Relaxed crystal structures

Au2IrWSe6 (P63/mcm), relaxed in r2SCAN+rVV10:
{"group": "P6_3/mcm", "cell": {"a": 6.63, "c": 12.069}, "sites": [["Au", "4d", "1/3", "2/3", 0], ["Ir", "2b", 0, 0, 0], ["W", "2a", 0, 0, 0.25], ["Se", "12k", 0.3027, 0, 0.119]]}

Au2IrWSe6 (Pm), relaxed in r2SCAN+rVV10:
{"group": "Pm", "cell": {"a": 5.84, "b": 3.543, "c": 22.392, "beta": 89.2}, "sites": [["W", "1a", 0, 0, 0], ["W", "1b", 0.5013, 0.5, 0.001], ["Se", "1a", 0.3312, 0, 0.0727], ["Se", "1a", 0.3427, 0, 0.9291], ["Se", "1b", 0.8351, 0.5, 0.0724], ["Se", "1b", 0.8388, 0.5, 0.928], ["Se", "1a", -0.0339, 0, 0.2244], ["Se", "1b", 0.4847, 0.5, 0.2093], ["Ir", "1a", 0.3364, 0, 0.2763], ["Ir", "1b", 0.7822, 0.5, 0.2871], ["Se", "1a", 0.6353, 0, 0.3546], ["Se", "1b", 0.1518, 0.5, 0.3371], ["Se", "1a", 0.1028, 0, 0.4682], ["Au", "1b", 0.2669, 0.5, 0.5321], ["Au", "1a", 0.7672, 0, 0.5328], ["Se", "1a", 0.4296, 0, 0.5966], ["Se", "1b", 0.9078, 0.5, 0.669], ["Au", "1a", 0.0702, 0, 0.7333], ["Au", "1b", 0.5699, 0.5, 0.7326], ["Se", "1b", 0.2347, 0.5, 0.7971]]}

Au2IrWSe6 (C2/m), relaxed in r2SCAN+rVV10:
{"group": "C2/m", "cell": {"a": 22.13, "b": 3.566, "c": 11.955, "beta": 98.76}, "sites": [["Au", "2a", 0, 0, 0], ["Au", "2c", 0, 0, 0.5], ["Au", "4i", 0.4978, 0, 0.2522], ["Ir", "4i", 0.2548, 0, 0.6162], ["W", "4i", 0.2547, 0, 0.0928], ["Se", "4i", 0.0614, 0, 0.1851], ["Se", "4i", 0.0655, 0, 0.6799], ["Se", "4i", 0.1658, 0, 0.9335], ["Se", "4i", 0.1782, 0, 0.4411], ["Se", "4i", 0.3065, 0, 0.3074], ["Se", "4i", 0.3083, 0, 0.8147]]}

AuIrSe4 (P2/m), no spin, relaxed in r2SCAN+rVV10:
{"group": "P2/m", "cell": {"a": 7.149, "b": 3.728, "c": 4.845, "beta": 91.93}, "sites": [["Ir", "1a", 0, 0, 0], ["Au", "1e", 0.5, 0.5, 0], ["Se", "2m", 0.3203, 0, 0.2178], ["Se", "2n", 0.8933, 0.5, 0.2974]]}

Au2IrWSe6 (P21/m), relaxed in r2SCAN+rVV10:
{"group": "P2_1/m", "cell": {"a": 5.815, "b": 3.561, "c": 85.807, "beta": 90.93}, "sites": [["Ir", "2e", 0.0791, 0.25, 0.0191], ["Ir", "2e", 0.5732, 0.75, 0.0493], ["Ir", "2e", 0.0814, 0.25, 0.0781], ["Ir", "2e", 0.599, 0.75, 0.1071], ["Se", "2e", 0.2324, 0.75, 1.0016], ["Se", "2e", 0.9402, 0.75, 0.0355], ["Se", "2e", 0.4667, 0.25, 0.0305], ["Se", "2e", 0.7018, 0.25, 0.0667], ["Se", "2e", 0.1972, 0.75, 0.0604], ["Se", "2e", 0.9895, 0.75, 0.0979], ["Se", "2e", 0.4613, 0.25, 0.091], ["Se", "2e", 0.6493, 0.25, 0.1262], ["Se", "2e", 0.1082, 0.75, 0.1434], ["Au", "2e", 0.2814, 0.25, 0.16], ["Au", "2e", 0.7839, 0.75, 0.1609], ["Se", "2e", 0.4468, 0.75, 0.177], ["Se", "2e", -0.0676, 0.25, 0.1957], ["Au", "2e", 0.1014, 0.75, 0.2125], ["Au", "2e", 0.6013, 0.25, 0.2125], ["Se", "2e", 0.2705, 0.25, 0.2293], ["Se", "2e", 0.7553, 0.75, 0.2481], ["Au", "2e", -0.0755, 0.25, 0.2648], ["Au", "2e", 0.4245, 0.75, 0.2649], ["Se", "2e", 0.0932, 0.75, 0.2816], ["Se", "2e", 0.5788, 0.25, 0.3005], ["Au", "2e", 0.747, 0.75, 0.3173], ["Au", "2e", 0.2466, 0.25, 0.3171], ["Se", "2e", -0.0822, 0.25, 0.3339], ["Se", "2e", 0.045, 0.75, 0.3688], ["Se", "2e", 0.5437, 0.25, 0.3687], ["W", "2e", 0.3862, 0.75, 0.3876], ["W", "2e", 0.8854, 0.25, 0.3875], ["Se", "2e", 0.0533, 0.75, 0.4063], ["Se", "2e", 0.5534, 0.25, 0.4063], ["Se", "2e", 0.9107, 0.25, 0.4437], ["Se", "2e", 0.4107, 0.75, 0.4437], ["W", "2e", 0.5782, 0.25, 0.4625], ["W", "2e", 0.0782, 0.75, 0.4625], ["Se", "2e", 0.9197, 0.25, 0.4813], ["Se", "2e", 0.4197, 0.75, 0.4813]]}

Au2IrWSe6 (P21), relaxed in r2SCAN+rVV10:
{"group": "P2_1", "cell": {"a": 6.243, "b": 5.813, "c": 25.33, "beta": 90.17}, "sites": [["Ir", "2a", 0.0766, 0, 0.0579], ["Ir", "2a", 0.5565, 0.502, 0.0599], ["Se", "2a", 0.1963, 0.3705, 0.0898], ["Se", "2a", 0.7004, 0.1266, 0.0887], ["Se", "2a", 0.9393, 0.616, 0.0361], ["Se", "2a", 0.4394, 0.8844, 0.0329], ["Se", "2a", 0.1744, 0.8574, 0.15], ["Se", "2a", 0.5238, 0.6794, 0.1505], ["Se", "2a", 0.8714, 0.2856, 0.2155], ["Au", "2a", 0.1133, 0.0218, 0.2676], ["Au", "2a", 0.6347, 0.0204, 0.2672], ["Au", "2a", 0.1343, 0.5201, 0.2663], ["Au", "2a", 0.6022, 0.5179, 0.2649], ["Se", "2a", 0.3735, 0.7865, 0.3185], ["Se", "2a", 0.1232, 0.6009, 0.4334], ["Se", "2a", 0.6252, 0.6008, 0.4336], ["Se", "2a", 0.3744, 0.104, 0.4336], ["Se", "2a", 0.874, 0.1022, 0.4331], ["W", "2a", 0.1244, 0.2732, 0.5001], ["W", "2a", 0.6256, 0.2726, 0.5003]]}

Au2Se (P4/nmm), no spin, relaxed in r2SCAN+rVV10:
{"group": "P4/nmm", "origin": 1, "cell": {"a": 5.706, "c": 4.42}, "sites": [["Au", "4d", 0.25, 0.25, 0], ["Se", "2c", 0, 0.5, 0.3431]]}

Au2IrWSe6 (P1), relaxed in r2SCAN+rVV10:
{"group": "P1", "cell": {"a": 11.803, "b": 3.6, "c": 22.258, "alpha": 85.4, "beta": 89.23, "gamma": 91.02}, "sites": [["Ir", "1a", 0.082, 0.25, 0.058], ["Ir", "1a", 0.5842, 0.7472, 0.0611], ["Ir", "1a", 0.9174, 0.8073, 0.9454], ["Ir", "1a", 0.4189, 0.3044, 0.9489], ["Se", "1a", 0.94, 0.7454, 0.0558], ["Se", "1a", 0.4411, 0.2423, 0.0599], ["Se", "1a", 0.0605, 0.3121, 0.9469], ["Se", "1a", 0.561, 0.8091, 0.9507], ["Se", "1a", 0.2214, 0.7565, 0.0558], ["Se", "1a", 0.7231, 0.2551, 0.0563], ["Se", "1a", 0.7784, 0.2995, 0.9499], ["Se", "1a", 0.2797, 0.7978, 0.9513], ["Se", "1a", 0.0782, 0.1985, 0.1689], ["Se", "1a", 0.5802, 0.6919, 0.1728], ["Se", "1a", 0.922, 0.8625, 0.8337], ["Se", "1a", 0.4224, 0.3562, 0.8379], ["Au", "1a", 0.1741, 0.6831, 0.2272], ["Au", "1a", 0.6773, 0.1773, 0.2309], ["Au", "1a", 0.8243, 0.3767, 0.7759], ["Au", "1a", 0.3272, 0.872, 0.7793], ["Se", "1a", 0.2591, 0.1587, 0.2908], ["Se", "1a", 0.7674, 0.6535, 0.2928], ["Se", "1a", 0.7335, 0.9, 0.7144], ["Se", "1a", 0.243, 0.3969, 0.7153], ["Au", "1a", 0.4152, 0.4188, 0.2279], ["Au", "1a", 0.917, -0.0815, 0.2263], ["Au", "1a", 0.5843, 0.6355, 0.7812], ["Au", "1a", 0.0866, 0.136, 0.7782], ["W", "1a", 0.2057, 0.0267, 0.5037], ["W", "1a", 0.4554, 0.524, 0.5059], ["W", "1a", 0.7057, 0.0256, 0.5038], ["W", "1a", 0.9554, 0.5286, 0.5016], ["Se", "1a", 0.3778, 0.0589, 0.4335], ["Se", "1a", 0.6234, 0.5593, 0.4328], ["Se", "1a", 0.8744, 0.0631, 0.43], ["Se", "1a", 0.1274, 0.5626, 0.4306], ["Se", "1a", 0.3703, -0.0128, 0.5776], ["Se", "1a", 0.6232, 0.4879, 0.5768], ["Se", "1a", 0.874, -0.0085, 0.5741], ["Se", "1a", 0.1194, 0.4905, 0.5746]]}

Au2IrWSe6 (P21/m), relaxed in r2SCAN+rVV10:
{"group": "P2_1/m", "cell": {"a": 5.337, "b": 3.554, "c": 92.285, "beta": 91.18}, "sites": [["Au", "2e", 0.2967, 0.25, -0.0033], ["Au", "2e", 0.5721, 0.25, 0.0251], ["Au", "2e", 0.1606, 0.75, 0.0177], ["Ir", "2e", 0.7476, 0.25, 0.0521], ["Se", "2e", 0.0298, 0.75, 0.0439], ["Se", "2e", 0.4588, 0.75, 0.0593], ["Se", "2e", 0.9407, 0.25, 0.077], ["Au", "2e", 0.7113, 0.75, 0.0904], ["Se", "2e", 0.4819, 0.25, 0.1038], ["Ir", "2e", 0.6655, 0.25, 0.1288], ["Se", "2e", 0.9633, 0.75, 0.1209], ["Se", "2e", 0.3674, 0.75, 0.1367], ["Se", "2e", 0.8505, 0.25, 0.1538], ["Au", "2e", 0.6252, 0.75, 0.1674], ["Se", "2e", 0.3994, 0.25, 0.181], ["Ir", "2e", 0.5837, 0.25, 0.206], ["Se", "2e", 0.8811, 0.75, 0.198], ["Se", "2e", 0.285, 0.75, 0.2138], ["Se", "2e", 0.7671, 0.25, 0.231], ["Au", "2e", 0.5409, 0.75, 0.2445], ["Se", "2e", 0.314, 0.25, 0.2581], ["Ir", "2e", 0.4957, 0.25, 0.2829], ["Se", "2e", 0.7954, 0.75, 0.2752], ["Se", "2e", 0.1981, 0.75, 0.2908], ["Se", "2e", 0.6438, 0.25, 0.3091], ["Au", "2e", 0.8143, 0.75, 0.3256], ["Au", "2e", 0.3009, 0.25, 0.3259], ["Se", "2e", -0.0359, 0.25, 0.343], ["Se", "2e", 0.0202, 0.75, 0.3758], ["Se", "2e", 0.5203, 0.25, 0.3757], ["W", "2e", 0.3719, 0.75, 0.3937], ["W", "2e", 0.8711, 0.25, 0.3937], ["Se", "2e", 0.0332, 0.75, 0.4116], ["Se", "2e", 0.5327, 0.25, 0.4116], ["Se", "2e", 0.9167, 0.25, 0.4466], ["Se", "2e", 0.4168, 0.75, 0.4466], ["W", "2e", 0.5781, 0.25, 0.4646], ["W", "2e", 0.0781, 0.75, 0.4646], ["Se", "2e", 0.9296, 0.25, 0.4825], ["Se", "2e", 0.4295, 0.75, 0.4825]]}

Au2IrWSe6 (P21/m), relaxed in r2SCAN+rVV10:
{"group": "P2_1/m", "cell": {"a": 5.825, "b": 3.572, "c": 83.729, "beta": 92.11}, "sites": [["Ir", "2e", 0.0819, 0.25, 0.0196], ["Ir", "2e", 0.5826, 0.75, 0.0507], ["Ir", "2e", 0.0968, 0.25, 0.0795], ["Ir", "2e", 0.6298, 0.75, 0.1107], ["Se", "2e", 0.2325, 0.75, 0.0018], ["Se", "2e", 0.9459, 0.75, 0.0363], ["Se", "2e", 0.4731, 0.25, 0.0313], ["Se", "2e", 0.7129, 0.25, 0.0686], ["Se", "2e", 0.2097, 0.75, 0.0615], ["Se", "2e", 1.0096, 0.75, 0.0987], ["Se", "2e", 0.4747, 0.25, 0.0939], ["Se", "2e", 0.8202, 0.25, 0.1269], ["Se", "2e", 0.3203, 0.75, 0.131], ["Au", "2e", 0.2645, 0.25, 0.1527], ["Au", "2e", 0.6708, 0.75, 0.1522], ["Se", "2e", 0.0509, 0.75, 0.1676], ["Se", "2e", 0.5826, 0.25, 0.1885], ["Au", "2e", 0.7589, 0.75, 0.2056], ["Au", "2e", 0.2576, 0.25, 0.2057], ["Se", "2e", -0.0684, 0.25, 0.2228], ["Se", "2e", 0.4206, 0.75, 0.2418], ["Au", "2e", 0.5942, 0.25, 0.2589], ["Au", "2e", 0.0941, 0.75, 0.2589], ["Se", "2e", 0.7684, 0.75, 0.2761], ["Se", "2e", 0.2589, 0.25, 0.2953], ["Au", "2e", 0.4317, 0.75, 0.3125], ["Au", "2e", -0.0695, 0.25, 0.3122], ["Se", "2e", 0.6076, 0.25, 0.3295], ["Se", "2e", 0.0058, 0.25, 0.3654], ["Se", "2e", 0.5028, 0.75, 0.3657], ["W", "2e", 0.3515, 0.25, 0.3849], ["W", "2e", 0.8515, 0.75, 0.3847], ["Se", "2e", 0.0238, 0.25, 0.404], ["Se", "2e", 0.5255, 0.75, 0.404], ["Se", "2e", 0.894, 0.75, 0.4424], ["Se", "2e", 0.3939, 0.25, 0.4424], ["W", "2e", 0.567, 0.75, 0.4616], ["W", "2e", 0.067, 0.25, 0.4616], ["Se", "2e", 0.9142, 0.75, 0.4808], ["Se", "2e", 0.4142, 0.25, 0.4808]]}

AgAu7Ir4W4Se24 (P21/m), no spin, relaxed in r2SCAN+rVV10:
{"group": "P2_1/m", "cell": {"a": 5.836, "b": 3.567, "c": 83.485, "beta": 91.34}, "sites": [["Ir", "2e", 0.078, 0.25, 0.0197], ["Ir", "2e", 0.5729, 0.75, 0.0508], ["Ir", "2e", 0.0806, 0.25, 0.0797], ["Ir", "2e", 0.6051, 0.75, 0.1112], ["Se", "2e", 0.2318, 0.75, 0.0018], ["Se", "2e", 0.9389, 0.75, 0.0364], ["Se", "2e", 0.4668, 0.25, 0.0314], ["Se", "2e", 0.6996, 0.25, 0.0687], ["Se", "2e", 0.1984, 0.75, 0.0617], ["Se", "2e", 0.9848, 0.75, 0.0988], ["Se", "2e", 0.4572, 0.25, 0.0942], ["Se", "2e", 0.7823, 0.25, 0.1283], ["Se", "2e", 0.2796, 0.75, 0.1296], ["Au", "2e", 0.2742, 0.25, 0.1507], ["Ag", "2e", 0.6934, 0.75, 0.1558], ["Se", "2e", 0.1239, 0.75, 0.1686], ["Se", "2e", 0.6425, 0.25, 0.1879], ["Au", "2e", 0.8186, 0.75, 0.2051], ["Au", "2e", 0.3137, 0.25, 0.2052], ["Se", "2e", -0.0134, 0.25, 0.2224], ["Se", "2e", 0.4711, 0.75, 0.2412], ["Au", "2e", 0.6416, 0.25, 0.2584], ["Au", "2e", 0.1413, 0.75, 0.2583], ["Se", "2e", 0.8134, 0.75, 0.2756], ["Se", "2e", 0.2999, 0.25, 0.2948], ["Au", "2e", 0.47, 0.75, 0.312], ["Au", "2e", -0.0314, 0.25, 0.3117], ["Se", "2e", 0.6431, 0.25, 0.3291], ["Se", "2e", 0.0323, 0.25, 0.3651], ["Se", "2e", 0.5293, 0.75, 0.3653], ["W", "2e", 0.374, 0.25, 0.3846], ["W", "2e", 0.8741, 0.75, 0.3844], ["Se", "2e", 0.0429, 0.25, 0.4037], ["Se", "2e", 0.5445, 0.75, 0.4038], ["Se", "2e", 0.9047, 0.75, 0.4422], ["Se", "2e", 0.4046, 0.25, 0.4422], ["W", "2e", 0.5743, 0.75, 0.4615], ["W", "2e", 0.0743, 0.25, 0.4615], ["Se", "2e", 0.9175, 0.75, 0.4808], ["Se", "2e", 0.4176, 0.25, 0.4808]]}

Au2IrWSe6 (P3), relaxed in r2SCAN+rVV10:
{"group": "P3", "cell": {"a": 6.548, "c": 24.679}, "sites": [["W", "1a", 0, 0, 0], ["W", "3d", 0.5012, 0.0002, -0.0008], ["Se", "1c", "2/3", "1/3", 0.0672], ["Se", "3d", 0.1654, 0.3347, 0.0671], ["Se", "1c", "2/3", "1/3", 0.931], ["Se", "3d", 0.1647, 0.3312, 0.9316], ["Se", "3d", 0.6591, 0.0026, 0.2021], ["Au", "1a", 0, 0, 0.2551], ["Ir", "1b", "1/3", "2/3", 0.2526], ["Ir", "1c", "2/3", "1/3", 0.2535], ["Se", "3d", 0.352, -0.0013, 0.3054], ["Se", "3d", 0.6452, -0.0001, 0.3992], ["Au", "1a", 0, 0, 0.448], ["Ir", "1b", "1/3", "2/3", 0.4515], ["Ir", "1c", "2/3", "1/3", 0.452], ["Se", "3d", 0.3385, 0.0004, 0.5027], ["Se", "1b", "1/3", "2/3", 0.6086], ["Au", "3d", 0.5097, 0.0163, 0.6682], ["Se", "1c", "2/3", "1/3", 0.7376], ["Se", "1a", 0, 0, 0.6822], ["Au", "3d", 0.1576, 0.3169, 0.7518], ["Se", "1b", "1/3", "2/3", 0.8115]]}

Au2IrWSe6 (P21/m), no spin, relaxed in r2SCAN+rVV10:
{"group": "P2_1/m", "cell": {"a": 5.918, "b": 3.55, "c": 85.493, "beta": 90.54}, "sites": [["Ir", "2e", 0.7696, 0.25, 0.0314], ["Ir", "2e", 0.2342, 0.75, 0.0328], ["Se", "2e", 0.0896, 0.25, 0.0501], ["Se", "2e", 0.595, 0.75, 0.0472], ["Se", "2e", 0.9082, 0.75, 0.0142], ["Se", "2e", 0.4092, 0.25, 0.0169], ["Ir", "2e", 0.2922, 0.75, 0.0956], ["Ir", "2e", 0.7482, 0.25, 0.0979], ["Se", "2e", 0.6033, 0.75, 0.1154], ["Se", "2e", 0.1161, 0.25, 0.1115], ["Se", "2e", 0.4364, 0.25, 0.0783], ["Se", "2e", 0.9237, 0.75, 0.0821], ["Se", "2e", 0.1092, 0.75, 0.1454], ["Au", "2e", 0.2808, 0.25, 0.1619], ["Au", "2e", 0.7806, 0.75, 0.162], ["Se", "2e", 0.4514, 0.75, 0.1785], ["Se", "2e", 0.9348, 0.25, 0.1971], ["Au", "2e", 0.1054, 0.75, 0.2137], ["Au", "2e", 0.6054, 0.25, 0.2138], ["Se", "2e", 0.2757, 0.25, 0.2304], ["Se", "2e", 0.7592, 0.75, 0.2489], ["Au", "2e", 0.9296, 0.25, 0.2655], ["Au", "2e", 0.4296, 0.75, 0.2655], ["Se", "2e", 0.1001, 0.75, 0.2821], ["Se", "2e", 0.5843, 0.25, 0.3007], ["Au", "2e", 0.754, 0.75, 0.3174], ["Au", "2e", 0.2535, 0.25, 0.3171], ["Se", "2e", 0.9263, 0.25, 0.3338], ["Se", "2e", 0.0607, 0.75, 0.3687], ["Se", "2e", 0.5591, 0.25, 0.3686], ["W", "2e", 0.3984, 0.75, 0.3874], ["W", "2e", 0.8975, 0.25, 0.3874], ["Se", "2e", 0.0649, 0.75, 0.4062], ["Se", "2e", 0.5652, 0.25, 0.4062], ["Se", "2e", 0.9138, 0.25, 0.4437], ["Se", "2e", 0.4137, 0.75, 0.4437], ["W", "2e", 0.5808, 0.25, 0.4625], ["W", "2e", 0.0808, 0.75, 0.4625], ["Se", "2e", 0.9189, 0.25, 0.4812], ["Se", "2e", 0.4189, 0.75, 0.4812]]}

Au2IrWSe6 (P-1), relaxed in r2SCAN+rVV10:
{"group": "P-1", "cell": {"a": 6.04, "b": 6.932, "c": 22.162, "alpha": 93.44, "beta": 95.15, "gamma": 92.98}, "sites": [["Au", "2i", 0.0422, 0.0989, 0.4038], ["Au", "2i", 0.0577, 0.5893, 0.3946], ["Au", "2i", 0.4487, 0.156, 0.6004], ["Au", "2i", 0.4511, 0.6575, 0.6016], ["Ir", "2i", 0.0238, 0.494, 0.1372], ["Ir", "2i", 0.4396, 0.17, 0.8552], ["W", "2i", 0.0184, 0.9393, 0.8609], ["W", "2i", 0.3972, 0.7373, 0.8577], ["Se", "2i", 0.1479, 0.2451, 0.9242], ["Se", "2i", 0.1602, 0.7425, 0.9442], ["Se", "2i", 0.2088, 0.7945, 0.1972], ["Se", "2i", 0.2498, 0.2865, 0.2056], ["Se", "2i", 0.2412, 0.3883, 0.5399], ["Se", "2i", 0.2527, 0.9323, 0.7737], ["Se", "2i", 0.2649, 0.8834, 0.5334], ["Se", "2i", 0.2689, 0.4314, 0.7934], ["Se", "2i", 0.3344, 0.0374, 0.0753], ["Se", "2i", 0.3379, 0.0699, 0.3381], ["Se", "2i", 0.3675, 0.575, 0.3323], ["Se", "2i", 0.3755, 0.5295, 0.0845]]}

Au2IrWSe6 (P21/m), no spin, relaxed in r2SCAN+rVV10:
{"group": "P2_1/m", "cell": {"a": 5.9, "b": 3.546, "c": 22.363, "beta": 95.25}, "sites": [["W", "2e", 1.0504, 0.25, 0.1413], ["Ir", "2e", 0.6487, 0.75, 0.1446], ["Se", "2e", 0.2982, 0.75, 0.201], ["Se", "2e", 0.4319, 0.25, 0.0864], ["Se", "2e", 0.9156, 0.75, 0.0648], ["Se", "2e", 0.7992, 0.25, 0.2205], ["Au", "2e", 0.0583, 0.25, 0.4007], ["Au", "2e", 0.5569, 0.75, 0.4], ["Se", "2e", 0.3655, 0.25, 0.3363], ["Se", "2e", 0.7474, 0.25, 0.464]]}
